Relaxed structures from a DFT study of Cr on Ga's site at the threading edge (a-type) dislocation in GaN (P63mc)

They can include metastable forms and reference structures, such as a clean host or a free molecule. Learned potentials proposed many of the starting structures, and made any amorphous part.

The defect in the perfect supercell (CrGa335N336, charge -1, net moment 4 μB), relaxed in r2SCAN:
672
Lattice="17.5099 -19.2996 0 20.6935 19.2996 0 0 0 10.3674" pbc="T T T"
N 15.914 -14.696 1.945
N 19.106 -14.696 1.946
N 22.29 -14.702 1.945
N 11.139 -11.945 1.948
N 14.321 -11.941 1.948
N 17.51 -11.943 1.944
N 20.699 -11.94 1.948
N 23.88 -11.945 1.948
N 9.549 -9.189 1.949
N 12.732 -9.187 1.949
N 15.917 -9.187 1.948
N 19.103 -9.187 1.948
N 22.288 -9.186 1.949
N 25.471 -9.189 1.95
N 7.959 -6.434 1.949
N 11.142 -6.431 1.95
N 14.326 -6.431 1.95
N 17.51 -6.431 1.95
N 20.694 -6.431 1.95
N 30.244 -6.434 1.95
N 6.368 -3.678 1.948
N 9.551 -3.676 1.949
N 28.652 -3.676 1.949
N 31.835 -3.678 1.948
N 1.597 -0.926 1.946
N 4.779 -0.921 1.944
N 7.961 -0.919 1.948
N 11.144 -0.919 1.95
N 27.059 -0.919 1.95
N 30.242 -0.919 1.948
N 33.424 -0.921 1.943
N 36.607 -0.926 1.945
N 3.193 1.837 1.946
N 6.375 1.84 1.948
N 9.556 1.839 1.95
N 28.648 1.838 1.949
N 31.828 1.839 1.948
N 35.012 1.837 1.945
N 7.963 4.597 1.948
N 27.058 4.595 1.95
N 30.241 4.596 1.948
N 33.423 4.598 1.944
N 9.553 7.353 1.95
N 28.65 7.352 1.949
N 17.509 10.106 1.95
N 20.693 10.106 1.95
N 23.877 10.107 1.95
N 27.06 10.108 1.95
N 15.916 12.862 1.949
N 19.101 12.862 1.948
N 22.285 12.862 1.948
N 25.47 12.862 1.949
N 17.507 15.616 1.948
N 20.693 15.618 1.944
N 23.88 15.616 1.948
N 17.512 -17.461 1.989
N 23.878 -6.431 1.95
N 27.061 -6.433 1.95
N 12.735 -3.675 1.95
N 15.918 -3.675 1.95
N 19.102 -3.675 1.95
N 22.285 -3.675 1.95
N 25.469 -3.675 1.95
N 14.327 -0.919 1.95
N 17.51 -0.919 1.951
N 20.693 -0.919 1.951
N 23.876 -0.919 1.951
N 12.737 1.838 1.95
N 15.919 1.838 1.951
N 19.102 1.838 1.951
N 22.284 1.838 1.951
N 25.466 1.838 1.95
N 11.145 4.596 1.95
N 14.327 4.595 1.951
N 17.51 4.594 1.951
N 20.693 4.594 1.951
N 23.876 4.594 1.95
N 12.736 7.351 1.95
N 15.918 7.351 1.951
N 19.101 7.35 1.95
N 22.285 7.35 1.95
N 25.467 7.351 1.95
N 11.143 10.109 1.95
N 14.326 10.107 1.95
Ga 14.33 -15.626 2.575
Ga 17.51 -15.632 2.576
Ga 20.689 -15.626 2.576
Ga 12.735 -12.868 2.584
Ga 15.918 -12.867 2.58
Ga 19.102 -12.867 2.581
Ga 22.285 -12.868 2.585
Ga 11.142 -10.11 2.587
Ga 14.325 -10.109 2.587
Ga 17.51 -10.112 2.584
Ga 20.694 -10.109 2.587
Ga 23.877 -10.11 2.587
Ga 27.061 -10.109 2.588
Ga 9.55 -7.352 2.588
Ga 12.733 -7.351 2.588
Ga 15.918 -7.353 2.587
Ga 19.102 -7.353 2.588
Ga 22.286 -7.352 2.588
Ga 25.47 -7.352 2.588
Ga 28.653 -7.352 2.588
Ga 4.775 -4.596 2.587
Ga 7.957 -4.595 2.587
Ga 11.141 -4.594 2.588
Ga 14.326 -4.595 2.588
Ga 17.51 -4.596 2.589
Ga 20.694 -4.596 2.589
Ga 23.878 -4.595 2.589
Ga 27.062 -4.595 2.588
Ga 30.246 -4.594 2.587
Ga 3.183 -1.838 2.581
Ga 6.364 -1.837 2.585
Ga 9.549 -1.837 2.587
Ga 12.734 -1.838 2.589
Ga 15.918 -1.839 2.589
Ga 19.102 -1.839 2.589
Ga 22.285 -1.838 2.589
Ga 25.47 -1.838 2.589
Ga 28.654 -1.837 2.587
Ga 31.839 -1.837 2.584
Ga 35.021 -1.837 2.58
Ga 1.585 0.923 2.576
Ga 4.774 0.92 2.581
Ga 7.959 0.92 2.587
Ga 11.143 0.919 2.589
Ga 14.326 0.919 2.589
Ga 17.51 0.919 2.59
Ga 20.693 0.919 2.59
Ga 23.877 0.919 2.589
Ga 27.06 0.919 2.588
Ga 30.244 0.92 2.587
Ga 33.43 0.92 2.58
Ga 36.621 0.924 2.575
Ga 6.365 3.676 2.585
Ga 9.55 3.676 2.588
Ga 12.734 3.676 2.589
Ga 15.918 3.676 2.589
Ga 19.102 3.676 2.59
Ga 22.285 3.676 2.589
Ga 25.469 3.676 2.589
Ga 28.653 3.676 2.587
Ga 31.838 3.676 2.584
Ga 7.959 6.433 2.587
Ga 11.142 6.433 2.589
Ga 14.326 6.433 2.589
Ga 17.51 6.433 2.589
Ga 20.693 6.433 2.589
Ga 23.877 6.433 2.589
Ga 27.061 6.433 2.588
Ga 30.245 6.433 2.587
Ga 12.734 9.19 2.589
Ga 15.918 9.19 2.589
Ga 19.102 9.19 2.588
Ga 22.285 9.19 2.588
Ga 25.469 9.19 2.588
Ga 28.652 9.19 2.588
Ga 14.326 11.947 2.588
Ga 17.51 11.947 2.587
Ga 20.693 11.947 2.587
Ga 23.876 11.947 2.587
Ga 27.061 11.947 2.588
Ga 15.919 14.704 2.587
Ga 19.103 14.706 2.584
Ga 22.284 14.706 2.584
Ga 20.694 17.466 2.576
N 14.323 -15.621 4.53
N 17.51 -15.618 4.543
N 20.697 -15.621 4.531
N 12.732 -12.864 4.538
N 15.916 -12.86 4.535
N 19.103 -12.86 4.535
N 22.288 -12.864 4.538
N 11.141 -10.108 4.54
N 14.325 -10.105 4.54
N 17.51 -10.106 4.539
N 20.695 -10.105 4.54
N 23.879 -10.108 4.541
N 27.062 -10.109 4.542
N 9.551 -7.352 4.541
N 25.469 -7.351 4.542
N 28.652 -7.353 4.542
N 12.734 -7.35 4.541
N 15.918 -7.35 4.541
N 19.102 -7.35 4.541
N 22.286 -7.35 4.542
N 4.778 -4.599 4.54
N 7.96 -4.596 4.541
N 11.143 -4.594 4.542
N 14.326 -4.594 4.542
N 17.51 -4.594 4.542
N 20.694 -4.594 4.542
N 23.877 -4.594 4.542
N 27.06 -4.595 4.542
N 30.243 -4.596 4.541
N 3.188 -1.843 4.535
N 6.369 -1.839 4.539
N 9.552 -1.838 4.541
N 12.735 -1.838 4.542
N 15.919 -1.838 4.543
N 19.102 -1.838 4.543
N 22.285 -1.838 4.543
N 25.468 -1.838 4.542
N 28.651 -1.839 4.541
N 31.834 -1.839 4.538
N 35.015 -1.843 4.534
N 1.597 0.916 4.543
N 4.782 0.917 4.535
N 7.963 0.919 4.54
N 11.145 0.919 4.542
N 14.328 0.919 4.543
N 17.51 0.919 4.543
N 20.693 0.919 4.543
N 23.876 0.919 4.542
N 27.058 0.919 4.542
N 30.24 0.918 4.54
N 33.422 0.917 4.534
N 36.608 0.917 4.542
N 6.37 3.677 4.538
N 9.553 3.677 4.541
N 12.736 3.676 4.542
N 15.919 3.676 4.543
N 19.101 3.675 4.543
N 22.284 3.675 4.543
N 25.467 3.676 4.542
N 28.65 3.676 4.541
N 31.833 3.677 4.538
N 7.961 6.434 4.541
N 11.144 6.433 4.542
N 14.327 6.432 4.542
N 17.51 6.432 4.543
N 20.693 6.432 4.542
N 23.876 6.432 4.542
N 27.059 6.433 4.541
N 30.242 6.434 4.54
N 12.734 9.189 4.542
N 15.918 9.189 4.542
N 19.101 9.188 4.542
N 22.285 9.188 4.542
N 25.468 9.189 4.542
N 28.652 9.19 4.541
N 14.325 11.945 4.542
N 17.509 11.945 4.541
N 20.693 11.945 4.54
N 23.877 11.945 4.541
N 27.061 11.945 4.541
N 15.916 14.701 4.54
N 19.101 14.701 4.538
N 22.286 14.701 4.538
N 20.694 17.457 4.53
Ga 17.51 -17.461 5.183
Ga 15.917 -14.704 5.171
Ga 19.102 -14.704 5.171
Ga 22.282 -14.706 5.176
Ga 11.144 -11.948 5.178
Ga 14.327 -11.948 5.176
Ga 17.51 -11.95 5.177
Ga 20.692 -11.948 5.177
Ga 23.876 -11.948 5.179
Ga 9.551 -9.19 5.179
Ga 12.734 -9.19 5.179
Ga 15.918 -9.192 5.178
Ga 19.101 -9.192 5.179
Ga 22.285 -9.19 5.179
Ga 25.469 -9.19 5.18
Ga 7.958 -6.433 5.18
Ga 11.142 -6.433 5.18
Ga 14.326 -6.434 5.18
Ga 17.51 -6.434 5.18
Ga 20.693 -6.434 5.18
Ga 23.877 -6.433 5.18
Ga 27.061 -6.433 5.18
Ga 30.245 -6.433 5.18
Ga 6.366 -3.675 5.178
Ga 9.549 -3.675 5.18
Ga 12.734 -3.676 5.18
Ga 15.918 -3.677 5.181
Ga 19.101 -3.677 5.181
Ga 22.285 -3.676 5.181
Ga 25.47 -3.676 5.181
Ga 28.654 -3.676 5.18
Ga 31.838 -3.675 5.178
Ga 1.592 -0.92 5.171
Ga 4.773 -0.918 5.177
Ga 7.957 -0.919 5.179
Ga 11.142 -0.919 5.18
Ga 14.326 -0.919 5.181
Ga 17.51 -0.92 5.181
Ga 20.694 -0.919 5.181
Ga 23.877 -0.919 5.181
Ga 27.062 -0.919 5.18
Ga 30.246 -0.919 5.178
Ga 33.431 -0.917 5.177
Ga 36.612 -0.919 5.171
Ga 3.184 1.838 5.172
Ga 6.365 1.838 5.177
Ga 9.55 1.838 5.18
Ga 12.734 1.838 5.181
Ga 15.918 1.838 5.181
Ga 19.102 1.838 5.181
Ga 22.285 1.838 5.181
Ga 25.469 1.838 5.181
Ga 28.653 1.838 5.179
Ga 31.838 1.838 5.176
Ga 35.02 1.839 5.17
Ga 7.957 4.595 5.179
Ga 11.142 4.595 5.18
Ga 14.326 4.595 5.181
Ga 17.51 4.595 5.181
Ga 20.693 4.595 5.181
Ga 23.877 4.595 5.181
Ga 27.061 4.595 5.18
Ga 30.246 4.594 5.178
Ga 33.431 4.593 5.175
Ga 9.55 7.352 5.18
Ga 12.734 7.352 5.181
Ga 15.918 7.352 5.181
Ga 19.102 7.352 5.181
Ga 22.285 7.352 5.181
Ga 25.469 7.352 5.18
Ga 28.653 7.352 5.179
Ga 11.143 10.109 5.18
Ga 14.326 10.109 5.18
Ga 17.51 10.11 5.18
Ga 20.693 10.11 5.18
Ga 23.877 10.11 5.18
Ga 27.061 10.109 5.18
Ga 15.918 12.867 5.179
Ga 19.102 12.868 5.178
Ga 22.285 12.868 5.178
Ga 25.469 12.866 5.179
Ga 17.51 15.625 5.176
Ga 20.693 15.627 5.176
Ga 23.877 15.625 5.177
N 17.51 -17.461 7.149
N 15.907 -14.696 7.117
N 19.112 -14.696 7.118
N 22.29 -14.701 7.129
N 11.139 -11.945 7.131
N 14.322 -11.942 7.128
N 17.51 -11.945 7.13
N 20.698 -11.942 7.129
N 23.88 -11.945 7.132
N 9.549 -9.189 7.133
N 12.732 -9.187 7.132
N 15.918 -9.188 7.132
N 19.102 -9.188 7.132
N 22.288 -9.187 7.132
N 25.471 -9.189 7.133
N 7.959 -6.433 7.133
N 11.142 -6.432 7.133
N 14.326 -6.432 7.133
N 17.51 -6.432 7.133
N 20.694 -6.432 7.133
N 23.878 -6.431 7.133
N 27.061 -6.433 7.134
N 30.244 -6.434 7.133
N 6.368 -3.677 7.132
N 9.551 -3.676 7.133
N 12.735 -3.675 7.134
N 15.918 -3.675 7.134
N 19.102 -3.675 7.134
N 22.285 -3.675 7.134
N 25.469 -3.675 7.134
N 28.652 -3.676 7.133
N 31.835 -3.678 7.132
N 1.593 -0.932 7.118
N 4.776 -0.92 7.13
N 7.961 -0.919 7.132
N 11.144 -0.919 7.133
N 14.327 -0.919 7.134
N 17.51 -0.919 7.135
N 20.693 -0.919 7.135
N 23.876 -0.919 7.134
N 27.059 -0.919 7.133
N 30.242 -0.92 7.132
N 33.427 -0.92 7.13
N 36.61 -0.932 7.117
N 3.195 1.843 7.119
N 6.373 1.839 7.129
N 9.555 1.839 7.132
N 12.737 1.838 7.134
N 15.919 1.838 7.135
N 19.102 1.838 7.135
N 22.284 1.838 7.134
N 25.466 1.838 7.134
N 28.648 1.838 7.132
N 31.83 1.839 7.128
N 35.008 1.843 7.117
N 7.963 4.597 7.132
N 11.145 4.595 7.133
N 14.327 4.595 7.134
N 17.51 4.594 7.135
N 20.693 4.594 7.135
N 23.876 4.594 7.134
N 27.058 4.595 7.133
N 30.24 4.596 7.131
N 33.422 4.598 7.128
N 9.553 7.353 7.133
N 12.735 7.352 7.134
N 15.918 7.351 7.134
N 19.101 7.35 7.134
N 22.285 7.35 7.134
N 25.467 7.351 7.133
N 28.65 7.352 7.133
N 11.143 10.109 7.134
N 14.326 10.107 7.133
N 17.509 10.106 7.133
N 20.693 10.106 7.133
N 23.877 10.107 7.133
N 27.06 10.108 7.133
N 15.917 12.862 7.132
N 19.101 12.862 7.132
N 22.285 12.862 7.131
N 25.47 12.863 7.132
N 17.507 15.617 7.128
N 20.693 15.617 7.128
N 23.879 15.617 7.129
Ga 14.328 -15.624 7.767
Ga 17.509 -15.603 7.775
Ga 20.691 -15.625 7.768
Ga 12.735 -12.867 7.769
Ga 15.915 -12.868 7.773
Ga 19.104 -12.868 7.774
Ga 22.284 -12.867 7.769
Ga 11.142 -10.109 7.771
Ga 14.325 -10.109 7.77
Ga 17.51 -10.113 7.771
Ga 20.694 -10.109 7.771
Ga 23.877 -10.109 7.771
Ga 27.061 -10.109 7.772
Ga 9.55 -7.352 7.771
Ga 12.733 -7.352 7.771
Ga 15.918 -7.354 7.771
Ga 19.101 -7.354 7.772
Ga 22.286 -7.352 7.772
Ga 25.469 -7.352 7.772
Ga 28.653 -7.352 7.772
Ga 4.774 -4.596 7.77
Ga 7.957 -4.594 7.771
Ga 11.141 -4.594 7.772
Ga 14.326 -4.596 7.772
Ga 17.51 -4.596 7.772
Ga 20.694 -4.596 7.773
Ga 23.878 -4.595 7.772
Ga 27.062 -4.595 7.772
Ga 30.246 -4.594 7.771
Ga 3.181 -1.839 7.774
Ga 6.364 -1.836 7.771
Ga 9.549 -1.837 7.772
Ga 12.734 -1.838 7.772
Ga 15.918 -1.839 7.773
Ga 19.102 -1.839 7.773
Ga 22.285 -1.838 7.773
Ga 25.47 -1.838 7.772
Ga 28.654 -1.837 7.771
Ga 31.84 -1.836 7.77
Ga 35.023 -1.839 7.773
Ga 1.608 0.909 7.775
Ga 4.774 0.922 7.774
Ga 7.959 0.92 7.771
Ga 11.143 0.919 7.772
Ga 14.326 0.919 7.773
Ga 17.51 0.919 7.773
Ga 20.693 0.919 7.773
Ga 23.877 0.919 7.773
Ga 27.061 0.919 7.772
Ga 30.244 0.92 7.77
Ga 33.429 0.922 7.773
Ga 36.594 0.909 7.774
Ga 6.366 3.676 7.769
Ga 9.55 3.676 7.771
Ga 12.734 3.676 7.772
Ga 15.918 3.676 7.773
Ga 19.102 3.676 7.773
Ga 22.285 3.676 7.773
Ga 25.469 3.676 7.772
Ga 28.653 3.676 7.771
Ga 31.837 3.676 7.769
Ga 7.958 6.433 7.771
Ga 11.142 6.433 7.772
Ga 14.326 6.433 7.773
Ga 17.51 6.433 7.773
Ga 20.693 6.433 7.773
Ga 23.877 6.433 7.772
Ga 27.061 6.433 7.772
Ga 30.245 6.433 7.77
Ga 12.734 9.19 7.772
Ga 15.918 9.19 7.772
Ga 19.102 9.19 7.772
Ga 22.285 9.19 7.772
Ga 25.469 9.19 7.772
Ga 28.652 9.19 7.771
Ga 14.326 11.947 7.772
Ga 17.51 11.947 7.771
Ga 20.693 11.947 7.771
Ga 23.877 11.947 7.771
Ga 27.06 11.947 7.771
Ga 15.919 14.704 7.77
Ga 19.102 14.705 7.769
Ga 22.285 14.705 7.769
Ga 20.693 17.463 7.767
N 14.317 -15.618 9.717
N 20.702 -15.618 9.718
N 17.508 -15.491 9.688
N 12.727 -12.861 9.722
N 22.292 -12.861 9.723
N 15.9 -12.836 9.722
N 19.119 -12.837 9.723
N 11.14 -10.106 9.724
N 14.319 -10.096 9.723
N 17.51 -10.101 9.723
N 20.7 -10.096 9.723
N 23.88 -10.106 9.725
N 27.062 -10.108 9.725
N 9.551 -7.352 9.725
N 25.47 -7.351 9.726
N 28.652 -7.353 9.725
N 12.732 -7.346 9.725
N 15.918 -7.348 9.725
N 19.102 -7.348 9.725
N 22.288 -7.346 9.725
N 4.783 -4.608 9.723
N 7.961 -4.597 9.724
N 11.143 -4.593 9.725
N 14.326 -4.593 9.726
N 17.51 -4.593 9.726
N 20.694 -4.593 9.726
N 23.878 -4.593 9.726
N 27.06 -4.595 9.725
N 30.242 -4.598 9.725
N 3.2 -1.868 9.722
N 35.003 -1.868 9.722
N 6.373 -1.841 9.723
N 9.554 -1.838 9.725
N 12.736 -1.838 9.726
N 15.919 -1.837 9.726
N 19.102 -1.837 9.726
N 22.285 -1.837 9.726
N 25.467 -1.838 9.726
N 28.649 -1.839 9.725
N 31.829 -1.842 9.723
N 1.704 0.852 9.69
N 4.809 0.92 9.723
N 7.973 0.919 9.723
N 11.149 0.919 9.725
N 14.329 0.919 9.726
N 17.511 0.919 9.726
N 20.693 0.919 9.726
N 23.874 0.919 9.726
N 27.054 0.919 9.725
N 30.23 0.918 9.723
N 33.394 0.919 9.722
N 36.499 0.854 9.686
N 6.375 3.679 9.723
N 9.555 3.677 9.725
N 12.737 3.676 9.726
N 15.919 3.675 9.726
N 19.102 3.675 9.726
N 22.284 3.675 9.726
N 25.466 3.676 9.726
N 28.648 3.677 9.724
N 31.828 3.679 9.722
N 7.963 6.436 9.724
N 11.145 6.433 9.725
N 14.327 6.432 9.726
N 17.51 6.431 9.726
N 20.693 6.431 9.726
N 23.876 6.432 9.726
N 27.058 6.433 9.725
N 30.24 6.435 9.723
N 12.734 9.188 9.726
N 15.918 9.188 9.726
N 19.101 9.187 9.725
N 22.285 9.187 9.725
N 25.468 9.188 9.725
N 28.652 9.189 9.725
N 14.323 11.942 9.725
N 17.509 11.942 9.725
N 20.693 11.941 9.724
N 23.878 11.942 9.724
N 27.063 11.943 9.724
N 15.91 14.692 9.723
N 19.1 14.695 9.722
N 22.286 14.695 9.722
N 20.693 17.45 9.718
Cr 17.512 -17.459 10.348
Ga 15.92 -14.697 10.353
Ga 19.097 -14.699 10.353
Ga 22.284 -14.705 10.358
Ga 17.51 -11.95 10.355
Ga 11.141 -11.947 10.362
Ga 14.319 -11.937 10.361
Ga 20.699 -11.938 10.361
Ga 23.878 -11.947 10.362
Ga 9.55 -9.19 10.363
Ga 12.731 -9.186 10.363
Ga 15.917 -9.19 10.361
Ga 19.102 -9.19 10.361
Ga 22.288 -9.186 10.363
Ga 25.47 -9.19 10.364
Ga 7.958 -6.433 10.363
Ga 11.141 -6.431 10.363
Ga 14.326 -6.433 10.363
Ga 17.51 -6.434 10.363
Ga 20.694 -6.433 10.364
Ga 23.879 -6.431 10.364
Ga 27.061 -6.433 10.364
Ga 30.245 -6.433 10.363
Ga 6.366 -3.676 10.361
Ga 9.55 -3.675 10.363
Ga 12.734 -3.676 10.364
Ga 15.918 -3.676 10.364
Ga 19.102 -3.676 10.364
Ga 22.286 -3.676 10.364
Ga 25.47 -3.675 10.364
Ga 28.653 -3.676 10.363
Ga 31.837 -3.676 10.361
Ga 1.599 -0.92 10.353
Ga 4.772 -0.917 10.355
Ga 7.958 -0.918 10.361
Ga 11.143 -0.919 10.364
Ga 14.326 -0.919 10.364
Ga 17.51 -0.919 10.365
Ga 20.693 -0.919 10.365
Ga 23.877 -0.919 10.364
Ga 27.061 -0.919 10.364
Ga 30.245 -0.918 10.361
Ga 33.431 -0.917 10.354
Ga 36.605 -0.918 10.352
Ga 3.185 1.832 10.354
Ga 6.378 1.839 10.361
Ga 9.555 1.838 10.363
Ga 12.736 1.838 10.364
Ga 15.919 1.838 10.365
Ga 19.102 1.838 10.365
Ga 22.285 1.838 10.365
Ga 25.467 1.838 10.364
Ga 28.648 1.838 10.363
Ga 31.825 1.839 10.361
Ga 35.017 1.832 10.352
Ga 7.96 4.596 10.362
Ga 11.143 4.595 10.364
Ga 14.326 4.595 10.365
Ga 17.51 4.595 10.365
Ga 20.693 4.595 10.365
Ga 23.877 4.595 10.364
Ga 27.06 4.595 10.364
Ga 30.243 4.596 10.362
Ga 33.429 4.595 10.357
Ga 9.552 7.353 10.364
Ga 12.734 7.351 10.364
Ga 15.918 7.351 10.365
Ga 19.102 7.351 10.365
Ga 22.285 7.352 10.364
Ga 25.468 7.352 10.364
Ga 28.652 7.352 10.363
Ga 11.143 10.109 10.364
Ga 14.325 10.107 10.364
Ga 17.51 10.108 10.364
Ga 20.693 10.108 10.364
Ga 23.877 10.108 10.364
Ga 27.061 10.107 10.364
Ga 15.916 12.862 10.363
Ga 19.102 12.865 10.362
Ga 22.285 12.865 10.362
Ga 25.471 12.862 10.363
Ga 17.505 15.614 10.361
Ga 20.693 15.624 10.357
Ga 23.882 15.613 10.361
